Relaxed structures from a DFT study of these cases:
- an O vacancy with added N near the interface of amorphous Al2O3 on amorphous SiO2
- an O vacancy near the interface of amorphous Al2O3 on amorphous SiO2

They can include metastable forms and reference structures, such as a clean host or a free molecule. Learned potentials proposed many of the starting structures, and made any amorphous part.

A periodic cell (Al52NO147Si35, charge +3), relaxed in HSE06:
235
Lattice="11 0 0 0 11 0 0 0 24.3453" pbc="T T T"
Al 5.329 1.017 0.101
Al 2.383 8.313 0.056
Al 2.471 2.908 0.203
Si 7.096 7.411 0.232
O 2.908 6.301 0.264
O 1.038 1.926 0.369
Si 8.883 5.154 0.421
O 4.173 8.682 0.358
O 4.067 2.189 0.539
Al 5.989 4.823 0.576
O 2.316 10.223 0.597
Al 0.837 0.183 0.69
Al 10.519 2.806 0.799
O 9.46 1.52 1.121
O 7.63 4.348 1.18
O 6.043 6.545 1.19
Al 9.832 7.738 1.21
O 8.072 8.281 1.243
Al 3.799 10.018 1.548
O 5.089 0.206 1.728
O 9.516 6.011 1.688
O 1.887 7.934 1.736
O 2.579 3.646 1.89
Al 2.416 6.269 1.985
O 5.404 4.126 2.098
Al 4.146 2.945 2.197
Al 8.449 1.218 2.421
O 10.897 3.542 2.379
O 0.626 10.862 2.468
O 10.517 8.544 2.557
O 7.446 10.821 2.728
Al 7.388 9.082 2.777
Al 1.264 9.188 2.814
Al 5.439 6.789 2.905
Al 7.056 4.085 2.955
Al 10.406 5.161 2.981
O 1.222 5.527 3.044
O 5.789 8.467 2.99
O 7.073 2.248 3.081
O 3.064 9.883 3.149
Al 5.907 0.839 3.213
O 3.721 6.396 3.271
Al 1.44 3.691 3.36
O 4.393 1.982 3.658
O 8.68 4.243 3.775
Al 0.299 0.832 3.855
O 9.569 1.337 3.859
O 1.573 2.001 4.046
O 6.364 5.635 3.963
O 8.378 8.461 4.064
O 10.065 6.347 4.218
Al 10.18 8.079 4.295
O 0.962 8.609 4.493
O 2.815 4.034 4.574
Al 3.859 10.29 4.634
O 5.534 10.884 4.697
Al 9.416 2.835 4.759
Al 3.103 5.729 4.838
Al 3.14 2.267 4.984
O 10.884 3.841 4.962
Al 9.163 5.348 5.3
O 0.192 10.897 5.41
O 2.972 0.5 5.612
O 3.57 8.817 5.598
Al 6.259 5.994 5.75
Al 7.958 8.346 5.771
Al 1.878 8.382 5.924
O 1.966 6.623 6.038
O 8.069 10.23 5.999
O 4.369 5.762 6.106
O 8.029 6.437 6.123
O 6.152 7.794 6.096
O 9.794 8.206 6.138
Al 6.521 0.079 6.187
Al 9.591 0.12 6.224
O 8.696 3.815 6.183
O 9.967 1.858 6.373
Al 1.536 0.12 6.549
O 6.888 1.659 6.647
O 6.218 4.406 6.691
O 10.34 5.521 6.746
O 3.538 2.853 6.827
Al 10.598 3.642 6.774
Al 4.781 8.588 6.828
Al 7.377 3.189 7.128
Al 4.541 4.284 7.126
Al 0.978 5.865 7.244
O 5.657 10.037 7.256
O 1.67 9.515 7.351
O 1.322 4.178 7.492
Al 9.565 6.996 7.508
O 1.245 1.411 7.705
O 9.828 10.936 7.99
Al 2.264 2.817 8.128
O 0.281 7.066 8.378
Al 10.591 1.469 8.462
O 10.133 3.186 8.482
O 8.665 8.287 8.45
O 4.028 8.707 8.461
O 8.723 5.872 8.825
O 7.488 3.481 8.912
O 4.536 4.202 8.944
Al 2.483 9.38 8.987
Al 5.684 9.651 9.012
Al 8.867 9.914 9.056
O 7.258 10.458 9.334
Al 9.067 4.227 9.405
Al 7.794 7.21 9.528
O 5.034 0.18 9.707
O 2.406 5.673 9.665
O 6.199 7.98 9.717
O 2.019 2.741 9.899
Al 6.084 3.821 9.877
O 2.442 10.843 9.949
Al 0.444 7.169 10.125
O 10.916 1.087 10.198
N 1.319 5.4 10.23
O 1.899 8.194 10.287
Al 6.658 0.707 10.519
Al 4.05 5.196 10.478
O 9.595 9.954 10.62
O 5.823 5.327 10.722
Al 1.659 1.21 10.812
O 8.321 1.275 10.826
O 9.804 4.264 10.961
Si 9.663 0.458 11.147
O 5.983 2.51 11.068
Al 4.067 10.864 11.122
O 4.036 6.838 11.192
O 7.819 6.906 11.237
O 10.293 7.466 11.29
Al 1.484 3.821 11.356
Al 5.932 7.099 11.366
Si 2.953 7.995 11.611
O 3.304 4.115 11.721
O 3.791 9.297 11.732
O 5.813 0 11.954
O 3.075 0.974 12.072
O 0.949 2.348 12.213
O 7.636 4.02 12.321
Si 9.066 7.204 12.28
O 1.036 5.196 12.387
Si 9.2 4.373 12.466
Si 6.458 3.01 12.625
O 10.127 0.652 12.674
O 2.086 7.516 12.86
O 6.024 7.866 12.906
O 9.302 5.837 13.099
Si 10.761 1.984 13.348
O 5.296 3.878 13.337
O 8.593 8.359 13.274
O 9.851 3.287 13.428
Si 3.701 4.016 13.362
Si 6.093 0.298 13.535
O 6.87 1.733 13.506
Si 1.688 6.107 13.582
Si 3.21 1.094 13.73
Si 7.091 8.493 13.938
O 3.068 2.687 14.014
O 3.06 5.327 14.036
O 4.643 0.546 14.187
O 6.892 10.1 14.188
O 2.096 0.182 14.413
O 0.635 6.355 14.728
O 0.127 1.674 14.858
O 7.04 7.766 15.351
Si 1.05 0.572 15.611
O 0.233 10.32 16.135
Si 10.965 6.468 16.211
O 9.766 5.404 16.42
O 10.365 7.951 16.424
O 1.865 1.268 16.777
Si 6.846 7.809 16.957
O 1.153 6.182 17.238
O 5.388 7.205 17.282
Si 10.675 9.296 17.266
O 7.037 9.376 17.418
O 8.121 1.138 17.616
O 7.802 6.688 17.608
O 1.665 3.659 17.676
Si 8.829 5.461 17.763
O 8.181 3.961 17.934
O 3.157 8.183 17.913
O 9.421 9.931 18.026
Si 1.862 2.138 18.127
Si 7.947 10.556 18.131
Si 1.854 5.151 18.252
O 3.417 5.571 18.264
Si 4.191 7.001 18.313
O 0.709 8.961 18.437
Si 7.99 2.479 18.594
O 3.285 1.949 18.866
O 9.765 5.972 18.983
Si 2.207 8.929 18.973
O 0.733 1.571 19.163
O 6.511 2.263 19.247
O 2.707 10.43 19.155
O 7.314 10.766 19.619
O 1.122 5.183 19.701
O 9.045 2.385 19.843
Si 3.334 0.699 19.899
O 4.672 7.172 19.867
Si 6.328 0.94 20.182
O 4.837 0.367 20.253
Si 10.676 5.658 20.282
O 2.316 8.102 20.363
Si 0.774 1.277 20.774
O 9.74 4.627 21.094
Si 3.632 7.482 21.069
O 2.347 1.057 21.158
Si 9.607 3.054 21.216
O 10.884 0.035 21.277
O 10.989 6.761 21.386
O 0.112 2.535 21.53
O 6.596 1.356 21.698
O 3.33 6.183 21.97
O 4.282 8.595 22.049
O 9.879 8.876 22.15
O 8.646 2.712 22.471
Si 10.039 10.424 22.525
Si 10.978 7.779 22.614
O 8.59 0.099 22.744
Si 7.717 1.445 22.835
O 1.475 8.268 22.972
O 2.448 4.066 23.323
Si 3.413 5.338 23.327
Si 5.018 9.142 23.333
O 5.039 10.714 23.394
O 6.444 8.382 23.519
O 4.942 4.873 23.612
O 7.938 6.19 23.898
O 10.773 10.46 23.953
O 10.434 7.242 24.053
O 6.898 1.675 24.223
O 9.981 4.178 24.224

A periodic cell (Al52NO147Si35, charge +2, net moment 1 μB), relaxed in HSE06:
235
Lattice="11 0 0 0 11 0 0 0 24.3453" pbc="T T T"
Al 5.315 1.02 0.115
Al 2.381 8.323 0.074
Al 2.459 2.914 0.221
O 2.9 6.306 0.285
Si 7.092 7.419 0.263
O 1.028 1.926 0.363
Si 8.868 5.152 0.438
O 4.176 8.681 0.376
O 4.059 2.196 0.547
Al 5.967 4.835 0.595
O 2.331 10.232 0.595
Al 0.85 0.184 0.701
Al 10.503 2.804 0.793
O 9.428 1.523 1.091
O 7.608 4.353 1.184
O 6.027 6.555 1.206
Al 9.825 7.731 1.259
O 8.065 8.279 1.282
Al 3.798 10.014 1.569
O 5.082 0.205 1.733
O 9.514 5.999 1.701
O 1.877 7.946 1.746
O 2.561 3.634 1.902
Al 2.399 6.279 2.011
O 5.382 4.135 2.108
Al 4.13 2.949 2.215
Al 8.427 1.224 2.404
O 10.886 3.53 2.364
O 0.641 10.863 2.475
O 10.513 8.562 2.59
O 7.434 10.821 2.734
Al 7.38 9.082 2.821
Al 5.419 6.792 2.93
Al 1.266 9.183 2.851
Al 7.042 4.093 2.97
Al 10.379 5.131 3.017
O 1.198 5.523 3.032
O 5.774 8.472 3.009
O 7.046 2.25 3.063
Al 5.893 0.84 3.224
O 3.066 9.869 3.162
O 3.699 6.4 3.3
Al 1.416 3.698 3.377
O 4.377 1.97 3.66
O 9.556 1.347 3.82
O 8.665 4.239 3.77
Al 0.276 0.827 3.863
O 6.359 5.636 3.957
O 1.538 2.007 4.07
O 8.374 8.46 4.098
O 10.055 6.36 4.214
Al 10.187 8.081 4.327
O 0.99 8.562 4.515
O 2.812 4.026 4.567
Al 9.424 2.849 4.736
Al 3.86 10.256 4.655
O 5.53 10.883 4.705
O 10.863 3.918 4.894
Al 3.096 5.714 4.885
Al 3.121 2.248 4.988
Al 9.251 5.357 5.359
O 0.163 10.851 5.389
O 2.945 0.467 5.59
O 3.572 8.777 5.607
Al 6.293 5.967 5.751
Al 7.985 8.315 5.818
Al 1.878 8.321 5.967
O 8.086 10.211 6.016
O 4.402 5.722 6.102
O 8.054 6.413 6.125
O 1.993 6.573 6.133
O 6.168 7.766 6.126
Al 6.543 0.063 6.187
Al 9.578 0.165 6.216
O 8.746 3.825 6.198
O 9.821 8.188 6.15
O 10.046 1.885 6.255
Al 1.511 0.082 6.53
O 6.995 1.633 6.62
O 6.247 4.347 6.635
O 3.564 2.791 6.789
Al 10.645 3.635 6.751
O 10.437 5.518 6.808
Al 4.787 8.562 6.837
Al 7.428 3.178 7.13
Al 4.572 4.221 7.082
O 5.646 10.033 7.238
O 1.667 9.498 7.35
O 1.329 4.054 7.39
Al 1.113 5.806 7.471
Al 9.657 7.002 7.545
O 1.267 1.353 7.714
O 9.817 10.991 7.978
Al 2.295 2.774 8.121
O 0.291 7.125 8.407
O 8.658 8.292 8.416
Al 10.653 1.457 8.525
O 10.124 3.141 8.456
O 4.03 8.705 8.461
O 8.76 5.875 8.833
O 7.501 3.492 8.909
O 4.55 4.122 8.878
Al 2.478 9.383 8.984
Al 5.691 9.646 8.995
Al 8.863 9.923 9.02
O 2.385 5.578 9.264
O 7.259 10.491 9.284
Al 9.097 4.221 9.393
Al 7.815 7.21 9.52
O 5.022 0.128 9.727
O 6.223 7.998 9.699
O 1.999 2.733 9.879
Al 6.067 3.822 9.854
O 2.452 10.837 9.967
O 10.928 1.035 10.226
N 1.366 5.444 10.168
Al 0.489 7.131 10.16
Al 3.947 5.244 10.309
O 1.896 8.224 10.269
Al 6.653 0.69 10.516
O 5.753 5.349 10.623
O 9.581 9.911 10.591
Al 1.681 1.229 10.829
O 8.324 1.22 10.874
O 9.877 4.238 10.938
O 5.98 2.48 11.019
O 4.01 6.868 11.1
Al 4.049 10.809 11.144
Si 9.671 0.398 11.164
O 7.798 6.867 11.224
Al 1.437 3.905 11.344
Al 5.897 7.078 11.319
O 10.28 7.409 11.287
Si 2.91 7.968 11.601
O 3.286 4.187 11.651
O 3.7 9.29 11.855
O 5.81 10.972 11.953
O 3.111 0.987 12.068
O 0.948 2.329 12.182
O 7.649 4.006 12.181
Si 9.05 7.151 12.268
Si 9.223 4.328 12.427
Si 6.471 3.009 12.558
O 10.175 0.575 12.681
O 0.93 4.92 12.68
O 1.975 7.358 12.734
O 6.006 7.857 12.865
O 9.273 5.784 13.095
O 5.314 3.899 13.247
Si 10.773 1.955 13.311
Si 3.713 4.064 13.278
O 8.576 8.309 13.266
O 9.748 3.171 13.382
Si 6.106 0.306 13.52
O 6.879 1.744 13.465
Si 1.649 6.001 13.605
Si 3.244 1.137 13.716
Si 7.068 8.481 13.901
O 3.106 2.731 13.962
O 3.12 5.364 14.017
O 4.671 0.579 14.195
O 6.901 10.094 14.163
O 2.14 0.227 14.427
O 0.14 1.689 14.836
O 0.708 6.431 14.807
O 6.987 7.773 15.331
Si 1.071 0.609 15.599
O 0.27 10.349 16.141
Si 10.986 6.518 16.245
O 9.795 5.437 16.448
O 10.352 7.99 16.454
O 1.857 1.319 16.781
Si 6.84 7.831 16.938
O 1.135 6.251 17.326
O 5.39 7.233 17.313
Si 10.684 9.342 17.27
O 7.053 9.4 17.392
O 8.106 1.177 17.605
O 7.806 6.718 17.588
O 1.658 3.707 17.695
Si 8.837 5.497 17.77
O 8.182 3.996 17.943
O 3.164 8.222 17.938
O 9.431 9.994 18.019
Si 1.855 2.181 18.13
Si 7.945 10.589 18.11
Si 1.841 5.189 18.295
O 3.407 5.606 18.308
Si 4.19 7.033 18.339
O 0.704 9.001 18.456
Si 7.985 2.511 18.592
O 3.279 1.984 18.869
O 9.746 6.01 19.013
Si 2.201 8.959 18.993
O 0.73 1.611 19.169
O 2.693 10.461 19.182
O 6.508 2.294 19.253
O 7.3 10.789 19.596
O 1.101 5.187 19.742
O 9.04 2.402 19.841
Si 3.326 0.738 19.905
O 4.67 7.2 19.893
O 4.83 0.4 20.246
Si 6.325 0.962 20.175
Si 10.653 5.676 20.31
O 2.308 8.121 20.379
Si 0.769 1.315 20.779
O 9.701 4.645 21.103
Si 3.62 7.497 21.091
O 2.345 1.106 21.166
Si 9.588 3.07 21.221
O 10.885 0.067 21.276
O 10.975 6.759 21.43
O 0.099 2.568 21.535
O 6.598 1.353 21.695
O 3.314 6.193 21.985
O 4.279 8.601 22.073
O 9.896 8.899 22.141
O 8.63 2.716 22.471
Si 10.049 10.445 22.526
Si 10.976 7.799 22.642
O 8.593 0.105 22.745
Si 7.71 1.444 22.84
O 1.481 8.272 22.984
O 2.442 4.073 23.338
Si 3.401 5.348 23.346
Si 5.019 9.147 23.355
O 5.038 10.719 23.399
O 6.448 8.394 23.544
O 4.934 4.888 23.618
O 7.938 6.207 23.919
O 10.79 10.481 23.946
O 10.427 7.293 24.085
O 6.883 1.673 24.22
O 9.958 4.18 24.22

A periodic cell (Al52NO147Si35, charge +1), relaxed in HSE06:
235
Lattice="11 0 0 0 11 0 0 0 24.3453" pbc="T T T"
Al 5.274 1.011 0.098
Al 2.343 8.335 0.075
Al 2.406 2.905 0.2
O 2.859 6.311 0.267
Si 7.076 7.428 0.286
O 0.971 1.917 0.354
Si 8.825 5.144 0.45
O 4.139 8.686 0.352
O 4.006 2.175 0.527
Al 5.915 4.84 0.604
O 2.297 10.242 0.607
Al 0.808 0.183 0.748
Al 10.446 2.788 0.808
O 9.375 1.505 1.129
O 7.554 4.353 1.174
O 5.988 6.564 1.202
Al 9.813 7.713 1.301
O 8.051 8.273 1.315
Al 3.77 10.004 1.567
O 5.073 0.173 1.7
O 9.478 5.984 1.705
O 1.86 7.956 1.745
O 2.51 3.631 1.862
Al 2.364 6.282 2.005
O 5.33 4.122 2.1
Al 4.073 2.944 2.195
O 10.834 3.519 2.358
Al 8.384 1.226 2.46
O 0.614 10.854 2.521
O 10.509 8.554 2.622
O 7.403 10.808 2.777
Al 5.387 6.79 2.935
Al 7.378 9.066 2.873
Al 1.259 9.174 2.884
O 6.973 2.238 3.043
Al 7.012 4.082 2.975
Al 10.319 5.11 3.047
O 1.14 5.527 2.971
O 5.766 8.462 3.037
Al 5.839 0.825 3.209
O 3.073 9.832 3.164
O 3.666 6.399 3.296
Al 1.367 3.714 3.35
O 4.297 1.908 3.597
O 8.643 4.198 3.741
Al 0.207 0.789 3.936
O 9.49 1.354 3.883
O 6.331 5.622 3.918
O 1.445 2.014 4.036
O 8.377 8.451 4.143
O 10.027 6.376 4.207
Al 10.193 8.088 4.372
O 2.79 4.009 4.488
O 1 8.566 4.553
Al 9.483 2.911 4.737
Al 3.831 10.232 4.678
O 5.505 10.915 4.737
O 10.88 4.035 4.848
Al 3.03 2.189 4.914
Al 3.095 5.678 4.893
O 0.02 10.815 5.445
O 2.802 0.396 5.513
Al 9.356 5.411 5.461
O 3.588 8.763 5.647
Al 6.289 5.894 5.723
Al 8.007 8.226 5.872
Al 1.89 8.296 6.01
O 4.437 5.599 6.062
O 8.008 6.345 6.083
O 8.116 10.092 6.088
Al 6.617 0.002 6.157
O 10.26 1.977 6.197
O 8.828 3.849 6.219
O 2.037 6.549 6.151
O 6.152 7.715 6.198
O 9.843 8.069 6.194
Al 9.417 0.366 6.262
O 6.265 4.133 6.448
O 7.487 1.482 6.505
Al 1.409 0.067 6.551
O 3.558 2.65 6.593
Al 10.746 3.663 6.779
Al 4.595 4.031 6.927
O 10.543 5.524 6.888
Al 4.802 8.578 6.883
Al 7.516 3.121 7.095
O 5.651 10.079 7.243
O 1.425 3.992 7.398
O 1.657 9.487 7.385
Al 1.306 5.763 7.614
Al 9.821 7.022 7.673
O 1.361 1.33 7.78
O 9.799 0.125 8.004
Al 2.499 2.772 8.153
O 10.108 3.15 8.461
O 0.411 7.108 8.506
O 8.757 8.322 8.473
O 4.05 8.774 8.507
Al 10.757 1.512 8.58
O 4.441 3.66 8.665
O 8.756 5.886 8.798
O 7.406 3.499 8.866
O 2.602 5.69 8.986
Al 2.479 9.422 9.024
Al 5.712 9.699 9.007
Al 8.898 9.981 9.026
O 7.283 10.543 9.281
Al 9.029 4.218 9.367
Al 7.848 7.233 9.502
Al 5.851 3.767 9.749
O 6.263 8.043 9.693
O 5.047 0.173 9.751
O 2.012 2.741 9.896
O 2.496 10.877 10.02
N 1.739 5.554 10.248
O 10.965 1.056 10.275
Al 0.662 7.058 10.259
O 5.514 5.362 10.409
O 1.928 8.335 10.378
Al 6.68 0.734 10.534
Al 3.671 5.448 10.482
O 9.584 9.954 10.616
Al 1.712 1.27 10.873
O 8.342 1.266 10.909
O 9.79 4.24 10.916
O 5.972 2.516 11.035
Si 9.689 0.437 11.19
O 7.78 6.799 11.194
O 10.289 7.366 11.217
Al 4.066 10.862 11.173
Al 1.512 3.953 11.271
O 4.032 7.008 11.265
Al 5.891 7.085 11.272
O 3.338 4.123 11.736
Si 2.906 8.097 11.732
O 3.67 9.424 12.03
O 5.841 10.992 11.96
O 3.153 1.06 12.108
O 0.978 2.395 12.203
O 7.606 4.071 12.244
Si 9.065 7.132 12.211
Si 9.194 4.343 12.415
Si 6.451 3.042 12.572
O 0.931 5.013 12.562
O 10.2 0.617 12.707
O 1.968 7.446 12.847
O 6.048 7.876 12.823
O 9.288 5.798 13.086
O 8.605 8.311 13.201
Si 10.799 2.01 13.309
O 5.319 3.91 13.33
Si 3.713 4.043 13.348
O 9.753 3.208 13.382
Si 6.135 0.318 13.525
O 6.881 1.769 13.47
Si 1.628 6.017 13.586
Si 3.277 1.137 13.758
Si 7.108 8.491 13.857
O 3.07 5.348 14.046
O 3.134 2.717 14.078
O 6.952 10.104 14.147
O 4.703 0.559 14.224
O 2.161 0.223 14.453
O 0.171 1.734 14.838
O 0.653 6.365 14.792
O 7.016 7.781 15.295
Si 1.071 0.626 15.593
O 0.25 10.367 16.12
Si 10.954 6.51 16.227
O 10.341 7.995 16.423
O 9.758 5.442 16.46
O 1.836 1.312 16.806
Si 6.825 7.842 16.896
Si 10.672 9.348 17.239
O 1.102 6.257 17.314
O 5.366 7.252 17.268
O 7.033 9.413 17.355
O 8.096 1.187 17.588
O 7.773 6.732 17.586
O 1.625 3.71 17.711
Si 8.805 5.514 17.779
O 3.15 8.241 17.922
O 8.152 4.012 17.955
O 9.413 9.993 17.991
Si 1.829 2.185 18.143
Si 7.93 10.593 18.078
Si 1.813 5.203 18.285
O 3.381 5.621 18.275
Si 4.173 7.045 18.306
O 0.687 9.005 18.432
Si 7.968 2.515 18.583
O 3.254 1.995 18.883
O 9.712 6.037 19.021
Si 2.18 8.964 18.982
O 0.71 1.61 19.188
O 6.487 2.288 19.233
O 2.658 10.469 19.187
O 7.282 10.781 19.563
O 1.078 5.22 19.736
O 9.023 2.401 19.829
Si 3.304 0.741 19.908
O 4.653 7.193 19.863
Si 6.307 0.95 20.149
O 4.811 0.388 20.219
Si 10.628 5.693 20.313
O 2.299 8.119 20.362
Si 0.753 1.314 20.798
O 9.681 4.644 21.086
Si 3.612 7.488 21.074
O 2.332 1.109 21.176
Si 9.565 3.071 21.213
O 10.878 0.067 21.307
O 10.94 6.762 21.45
O 0.074 2.571 21.539
O 6.584 1.334 21.665
O 3.292 6.186 21.965
O 4.295 8.579 22.049
O 9.871 8.904 22.156
O 8.591 2.72 22.448
Si 10.029 10.447 22.555
O 8.575 0.116 22.75
Si 10.954 7.808 22.661
Si 7.676 1.446 22.828
O 1.465 8.289 22.968
O 2.413 4.067 23.315
Si 3.366 5.348 23.337
Si 5.001 9.146 23.346
O 5.007 10.719 23.362
O 4.9 4.894 23.611
O 6.437 8.414 23.569
O 7.925 6.226 23.928
O 10.758 10.475 23.978
O 10.43 7.318 24.115
O 6.832 1.684 24.188
O 9.899 4.159 24.218

A periodic cell (Al52NO147Si35, charge +1), relaxed in HSE06:
235
Lattice="11 0 0 0 11 0 0 0 24.3453" pbc="T T T"
Al 5.264 1.012 0.103
Al 2.317 8.375 0.076
Al 2.409 2.904 0.188
O 0.971 1.92 0.307
O 2.825 6.322 0.269
Si 7.057 7.435 0.274
Si 8.794 5.147 0.427
O 4.115 8.702 0.359
O 4.015 2.197 0.517
Al 5.873 4.854 0.573
O 2.28 10.259 0.613
Al 0.785 0.197 0.726
Al 10.446 2.808 0.735
O 9.362 1.52 0.988
O 7.508 4.353 1.128
O 5.969 6.567 1.188
Al 9.799 7.697 1.28
O 8.041 8.271 1.298
Al 3.745 10.016 1.594
O 5.021 0.214 1.723
O 9.455 5.969 1.69
O 1.837 7.992 1.75
O 2.495 3.596 1.863
Al 2.318 6.313 1.999
O 5.282 4.139 2.073
Al 4.057 2.924 2.215
Al 8.362 1.226 2.312
O 10.838 3.521 2.292
O 0.595 10.901 2.507
O 10.478 8.567 2.59
O 7.374 10.83 2.689
Al 7.35 9.096 2.826
Al 6.917 4.104 2.932
Al 5.346 6.818 2.913
Al 1.213 9.217 2.877
O 6.976 2.251 3.014
Al 10.294 5.076 3.044
O 1.119 5.519 2.981
O 5.739 8.487 2.977
Al 5.835 0.84 3.224
O 3.02 9.899 3.192
Al 1.369 3.703 3.319
O 3.625 6.446 3.268
O 9.496 1.371 3.698
O 4.315 1.967 3.671
O 8.511 4.257 3.693
Al 0.208 0.876 3.905
O 6.226 5.641 3.943
O 1.473 2.059 4.108
O 8.35 8.531 4.121
O 9.96 6.378 4.173
Al 10.147 8.085 4.334
O 2.796 4.066 4.484
O 0.93 8.607 4.537
Al 9.213 2.842 4.633
O 10.631 3.96 4.749
Al 3.795 10.317 4.696
O 5.494 10.876 4.709
Al 3.059 5.743 4.863
Al 3.064 2.34 5.054
Al 9.158 5.377 5.332
O 0.143 10.894 5.446
O 2.916 0.54 5.645
Al 6.199 6.008 5.748
O 3.506 8.833 5.651
Al 7.949 8.305 5.834
O 7.946 6.433 6.029
O 1.884 6.56 6.023
Al 1.814 8.321 5.997
O 9.85 1.88 6.115
O 8.587 3.836 6.145
O 4.324 5.825 6.119
O 6.116 7.823 6.136
O 8.057 10.222 6.076
Al 6.505 0.082 6.199
O 9.797 8.161 6.176
Al 9.552 0.157 6.28
Al 1.496 0.117 6.603
O 6.857 1.683 6.594
Al 10.441 3.551 6.63
O 6.136 4.453 6.727
O 3.53 2.947 6.848
O 10.323 5.494 6.768
O 1.139 3.833 6.878
Al 4.744 8.608 6.864
Al 7.281 3.222 7.131
Al 4.465 4.398 7.252
Al 1.058 5.604 7.299
O 5.621 10.071 7.276
O 1.638 9.501 7.409
Al 9.748 7.006 7.612
O 1.241 1.385 7.769
O 9.825 0.045 8.042
Al 2.148 3.014 8.083
O 10.089 3.123 8.412
O 0.384 6.921 8.43
O 8.77 8.313 8.482
O 4.041 8.725 8.507
Al 10.694 1.478 8.635
O 2.204 4.971 8.569
O 8.709 5.871 8.768
O 7.457 3.483 8.924
O 4.609 4.264 9.037
Al 2.485 9.373 9.046
Al 5.724 9.667 9.024
Al 8.922 9.937 9.107
Al 9.059 4.224 9.335
O 7.305 10.493 9.325
Al 7.847 7.224 9.496
O 6.262 8.002 9.716
O 5.08 0.164 9.767
O 2.005 2.709 9.866
Al 6.09 3.867 9.961
N 2.097 5.378 9.974
O 2.497 10.825 10.035
Al 0.82 6.834 10.154
O 10.977 1.041 10.31
O 2.003 8.192 10.349
Al 3.971 5.281 10.518
Al 6.711 0.714 10.554
O 9.615 9.927 10.694
O 5.843 5.36 10.816
Al 1.746 1.242 10.861
O 8.381 1.24 10.922
O 9.804 4.251 10.885
O 6.053 2.509 11.126
Si 9.72 0.42 11.246
Al 1.687 3.934 11.237
O 7.943 6.939 11.197
O 10.507 7.294 11.181
Al 4.111 10.834 11.174
O 4.132 6.914 11.259
Al 6.017 7.093 11.377
Si 3.01 8.014 11.695
O 3.463 4.047 11.8
O 3.787 9.342 11.935
O 5.901 10.966 11.984
O 3.187 0.997 12.126
O 1.076 2.407 12.196
Si 9.256 7.175 12.177
O 7.703 4.021 12.365
Si 9.277 4.362 12.413
O 1.093 5.129 12.387
O 10.255 0.654 12.745
Si 6.535 3.004 12.678
O 2.139 7.455 12.912
O 6.184 7.88 12.905
O 9.401 5.823 13.048
O 8.786 8.319 13.223
Si 10.907 2.037 13.315
O 9.922 3.279 13.387
Si 3.794 3.97 13.423
O 6.956 1.712 13.544
O 5.399 3.85 13.458
Si 6.212 0.263 13.551
Si 1.723 6.013 13.566
Si 3.34 1.058 13.778
Si 7.289 8.48 13.897
O 3.205 2.634 14.12
O 3.1 5.264 14.088
O 4.763 0.467 14.235
O 7.086 10.089 14.17
O 2.217 0.155 14.476
O 0.686 6.292 14.742
O 0.287 1.755 14.839
O 7.187 7.771 15.337
Si 1.127 0.604 15.599
O 0.246 10.374 16.098
Si -0.001 6.473 16.187
O 9.787 5.428 16.442
O 10.411 7.97 16.375
O 1.894 1.26 16.827
Si 6.891 7.817 16.923
Si 10.705 9.323 17.206
O 1.148 6.213 17.273
O 5.42 7.225 17.257
O 7.052 9.389 17.395
O 8.143 1.153 17.599
O 7.818 6.704 17.636
O 1.666 3.675 17.703
Si 8.856 5.484 17.78
O 3.195 8.214 17.897
O 8.208 3.978 17.954
O 9.442 9.937 17.979
Si 7.97 10.564 18.098
Si 1.871 2.154 18.152
O 3.429 5.595 18.246
Si 1.862 5.175 18.261
Si 4.218 7.021 18.291
O 0.736 8.995 18.386
Si 8.014 2.485 18.587
O 3.291 1.984 18.908
Si 2.224 8.951 18.945
O 9.78 5.994 19.013
O 2.714 10.452 19.148
O 0.746 1.582 19.191
O 6.531 2.264 19.235
O 7.338 10.768 19.589
O 1.142 5.204 19.721
O 9.065 2.367 19.836
Si 3.345 0.709 19.907
O 4.668 7.176 19.858
O 4.855 0.359 20.215
Si 6.347 0.933 20.161
Si 10.688 5.657 20.309
O 2.315 8.12 20.334
Si 0.783 1.266 20.798
O 9.745 4.603 21.081
Si 3.616 7.486 21.06
O 2.36 1.044 21.175
Si 9.607 3.032 21.22
O 10.89 0.024 21.291
O 10.984 6.731 21.445
O 0.112 2.521 21.553
O 6.596 1.333 21.679
O 3.26 6.196 21.953
O 4.291 8.577 22.044
O 9.871 8.865 22.141
O 8.625 2.68 22.45
Si 10.032 10.41 22.537
O 8.575 0.074 22.727
Si 10.968 7.785 22.651
Si 7.699 1.417 22.838
O 1.468 8.3 22.955
O 2.381 4.081 23.317
Si 3.327 5.367 23.33
Si 4.976 9.155 23.348
O 4.978 10.729 23.364
O 4.865 4.915 23.582
O 6.415 8.432 23.572
O 7.91 6.244 23.907
O 10.757 10.444 23.963
O 10.448 7.296 24.108
O 6.848 1.637 24.203
O 9.873 4.184 24.172
